Relaxed point defects in Ag4Zn3Al2 (P-1)

Each is one defect in a periodic cell, named by the atoms that it adds and removes. Nearby atoms may have rearranged, and its site needn't be the most stable one. Unless it was free, the lattice is the bulk crystal's, which may come from another functional.

One interstitial B atom (Ag32Al16BZn24), relaxed in r2SCAN with the lattice free:
73
Lattice="8.1126 0.0834 -6.9435 -1.7369 8.4578 -6.8189 16.2549 17.0776 -13.8645" pbc="T T T"
Ag 17.837 22.638 -23.077
Zn 20.309 21.321 -23.02
Ag 21.913 18.539 -20.878
Ag 19.414 19.929 -20.774
Zn 14.561 17.078 -20.657
Ag 17.01 18.482 -20.747
Zn 16.994 21.318 -20.733
Ag 14.559 22.702 -20.655
Al 21.126 14.361 -18.516
Zn 16.152 17.11 -18.471
Zn 21.07 17.152 -18.506
Al 18.66 18.539 -18.529
Ag 18.638 15.783 -18.42
Al 13.749 18.505 -18.441
Ag 16.163 20.015 -18.423
Zn 13.683 21.313 -18.389
Ag 13.697 15.756 -18.318
Ag 17.116 18.396 -16.279
Zn 17.142 12.833 -16.153
Ag 14.664 14.089 -16.192
Al 17.056 15.63 -16.162
Zn 14.66 17.027 -16.157
Ag 12.15 18.345 -16.188
Zn 12.206 12.773 -16.123
Ag 9.732 14.071 -16.14
Al 12.154 15.578 -16.055
Zn 9.743 16.958 -16.074
Al 14.605 19.84 -16.148
Al 14.524 11.383 -15.986
Al 9.665 19.793 -16.047
Zn 16.246 17.078 -13.992
Ag 8.917 9.975 -13.857
Ag 11.33 11.412 -13.857
Ag 16.237 11.428 -13.914
Ag 13.792 15.647 -13.853
Zn 8.881 12.782 -13.823
Zn 13.823 12.831 -13.785
Ag 11.394 14.195 -13.806
Ag 8.879 15.582 -13.794
Zn 11.342 17.019 -13.826
Ag 13.8 9.979 -13.738
Ag 6.442 14.173 -13.74
Zn 8.052 8.542 -11.712
Al 5.419 10.052 -11.735
Al 12.946 5.805 -11.58
Al 10.61 10.017 -11.621
Ag 10.465 7.26 -11.471
Zn 12.941 8.587 -11.533
Ag 8.078 11.524 -11.505
Ag 12.956 11.534 -11.477
Zn 10.495 12.823 -11.549
Zn 5.522 12.867 -11.521
Al 8.082 14.217 -11.53
Ag 5.552 7.22 -11.387
B 6.965 9.744 -10.367
Ag 9.06 9.8 -9.363
Zn 8.998 4.253 -9.258
Ag 6.527 5.585 -9.248
Al 9.017 7.01 -9.173
Zn 1.586 8.439 -9.168
Ag 3.999 9.785 -9.195
Al 3.999 7.03 -9.106
Al 1.545 11.246 -9.148
Zn 6.505 8.307 -8.925
Ag 8.113 2.917 -7.036
Zn 5.648 4.266 -6.927
Ag 3.203 5.652 -6.862
Ag 0.704 7.072 -6.91
Zn 3.217 8.465 -6.879
Ag 5.629 7.051 -6.822
Ag 4.837 2.957 -4.576
Zn 2.351 4.273 -4.614
Al -0.051 5.683 -4.588
